Relaxed crystal structures

Hg2SiSe4 (I-4), relaxed in r2SCAN:
{"group": "I-4", "cell": {"a": 5.718, "c": 11.382}, "sites": [["Si", "2a", 0, 0, 0], ["Hg", "2b", 0, 0, 0.5], ["Hg", "2c", 0, 0.5, 0.25], ["Se", "8g", 0.2498, 0.1874, 0.1263]]}

SiSe2 (P42/nmc), relaxed in r2SCAN:
{"group": "P4_2/nmc", "origin": 1, "cell": {"a": 3.575, "c": 12.066}, "sites": [["Si", "2a", 0, 0, 0], ["Se", "4d", 0, 0.5, 0.1205]]}

SiS2 (P42/nmc), relaxed in r2SCAN:
{"group": "P4_2/nmc", "origin": 1, "cell": {"a": 3.371, "c": 11.585}, "sites": [["Si", "2a", 0, 0, 0], ["S", "4d", 0, 0.5, 0.1155]]}

SiS2 (I-42d), relaxed in r2SCAN:
{"group": "I-42d", "cell": {"a": 10.777, "c": 18.393}, "sites": [["Si", "16e", 0.0881, 0.1268, 0.0633], ["S", "8d", 0.2016, 0.25, 0.125], ["S", "8c", 0, 0, 0.136], ["S", "16e", 0.2305, 0.0411, -0.0004]]}

SiS2 (P42/nmc), relaxed in r2SCAN:
{"group": "P4_2/nmc", "origin": 1, "cell": {"a": 6.81, "c": 14.452}, "sites": [["Si", "8g", 0, 0.2452, 0.0817], ["S", "4d", 0, 0.5, 0.1702], ["S", "4c", 0, 0, 0.1759], ["S", "8f", 0.2586, 0.2586, 0]]}

SiS2 (C2/c), relaxed in r2SCAN:
{"group": "C2/c", "cell": {"a": 9.636, "b": 9.637, "c": 12.738, "beta": 100.93}, "sites": [["Si", "8f", 0.1461, 0.9347, 0.3449], ["Si", "8f", 0.901, 0.6898, 0.3444], ["S", "8f", 0.2991, 0.0626, 0.4468], ["S", "8f", 0.0505, 0.8122, 0.4535], ["S", "8f", 0.2585, 0.8122, 0.2505], ["S", "4e", 0, 0.0705, 0.25], ["S", "4e", 0, 0.5538, 0.25]]}

Si2SeS3 (C2/c), relaxed in r2SCAN:
{"group": "C2/c", "cell": {"a": 9.387, "b": 10.105, "c": 12.903, "beta": 100.53}, "sites": [["Si", "8f", 0.1503, 0.9322, 0.3466], ["Si", "8f", 0.8977, 0.6924, 0.3461], ["S", "8f", 0.2993, 0.0626, 0.4469], ["S", "8f", 0.0502, 0.8123, 0.4524], ["Se", "8f", 0.2828, 0.8122, 0.2505], ["S", "4e", 0, 0.0572, 0.25], ["S", "4e", 0, 0.5672, 0.25]]}

Si4SeS7 (C2), relaxed in r2SCAN:
{"group": "C2", "cell": {"a": 9.513, "b": 9.881, "c": 12.804, "beta": 100.73}, "sites": [["Si", "4c", 0.1488, 0.9335, 0.0978], ["Si", "4c", 0.8998, 0.691, 0.0974], ["Si", "4c", 0.8523, 0.0672, 0.4061], ["Si", "4c", 0.1012, 0.3082, 0.4066], ["Se", "4c", 0.2784, 0.8122, 0.0004], ["S", "4c", 0.2999, 0.0626, 0.1995], ["S", "4c", 0.051, 0.8121, 0.205], ["S", "2a", 0, 0.0612, 0], ["S", "2a", 0, 0.563, 0], ["S", "4c", 0.7014, 0.9374, 0.3054], ["S", "4c", 0.9501, 0.1877, 0.2984], ["S", "4c", 0.7373, 0.1878, 0.4995], ["S", "2b", 0, 0.935, 0.5], ["S", "2b", 0, 0.4406, 0.5]]}

Si2SeS3 (C2), relaxed in r2SCAN:
{"group": "C2", "cell": {"a": 9.599, "b": 9.972, "c": 12.942, "beta": 100.76}, "sites": [["Si", "4c", 0.1481, 0.9335, 0.0963], ["Si", "4c", 0.8996, 0.6906, 0.0958], ["Si", "4c", 0.8547, 0.0701, 0.4066], ["Si", "4c", 0.0989, 0.3063, 0.4071], ["Se", "4c", 0.2769, 0.8115, 0.001], ["S", "4c", 0.2987, 0.0626, 0.196], ["S", "4c", 0.0501, 0.8121, 0.2016], ["S", "2a", 0, 0.0605, 0], ["S", "2a", 0, 0.5633, 0], ["Se", "4c", 0.6988, 0.9378, 0.2955], ["S", "4c", 0.9503, 0.1881, 0.2997], ["S", "4c", 0.7398, 0.1883, 0.4994], ["S", "2b", 0, 0.938, 0.5], ["S", "2b", 0, 0.4384, 0.5]]}

SiS2 (C2), relaxed in r2SCAN:
{"group": "C2", "cell": {"a": 9.625, "b": 9.624, "c": 8.722, "beta": 106.88}, "sites": [["Si", "4c", 0.1597, 0.1226, 0.1415], ["Si", "4c", 0.9149, 0.8777, 0.1418], ["S", "4c", 0.3277, 0.2501, 0.295], ["S", "4c", 0.0804, 0.0001, 0.3051], ["S", "4c", 0.2585, 0.0002, -0.0003], ["S", "2a", 0, 0.2588, 0], ["S", "2a", 0, 0.7416, 0]]}

SiS2 (C2/c), relaxed in r2SCAN:
{"group": "C2/c", "cell": {"a": 9.631, "b": 9.63, "c": 29.315, "beta": 95.21}, "sites": [["Si", "8f", 0.0416, 0.3102, 0.4333], ["Si", "8f", 0.7968, 0.0652, 0.4335], ["Si", "8f", 0.7741, 0.31, 0.3524], ["Si", "8f", 0.0189, 0.0651, 0.3523], ["S", "8f", 0.1812, 0.4374, 0.4772], ["S", "8f", 0.9324, 0.1878, 0.4801], ["S", "8f", 0.1663, 0.1877, 0.3927], ["S", "8f", 0.6495, 0.1877, 0.393], ["S", "8f", 0.9079, 0.4462, 0.3928], ["S", "8f", 0.9079, 0.9292, 0.3929], ["S", "8f", 0.6342, 0.4373, 0.3086], ["S", "8f", 0.8834, 0.1874, 0.3057]]}

Si2SeS3 (P21/c), relaxed in r2SCAN:
{"group": "P2_1/c", "cell": {"a": 6.571, "b": 16.034, "c": 12.281, "beta": 91.38}, "sites": [["Si", "4e", 0.1599, 0.1673, 0.2888], ["Si", "4e", 0.1658, 0.5174, 0.2786], ["Si", "4e", 0.3347, 0.1445, 0.7257], ["Si", "4e", 0.3388, 0.7041, 0.2125], ["S", "4e", 0.0857, 0.6872, 0.1022], ["S", "4e", 0.1533, 0.0443, 0.2223], ["S", "4e", 0.1649, 0.2529, 0.1566], ["Se", "4e", 0.2188, 0.0955, 0.8878], ["Se", "4e", 0.2832, 0.0313, 0.6167], ["S", "4e", 0.3339, 0.6207, 0.3474], ["S", "4e", 0.3465, 0.6718, 0.7754], ["S", "4e", 0.4166, 0.1828, 0.3972]]}

Si2SeS3 (I41/acd), relaxed in r2SCAN:
{"group": "I4_1/acd", "origin": 2, "cell": {"a": 11.362, "c": 18.598}, "sites": [["Si", "32g", 0.0826, 0.1281, 0.3122], ["Se", "16e", 0.1977, 0, 0.25], ["S", "16d", 0, 0.25, 0.2402], ["S", "32g", 0.2188, 0.211, 0.374]]}
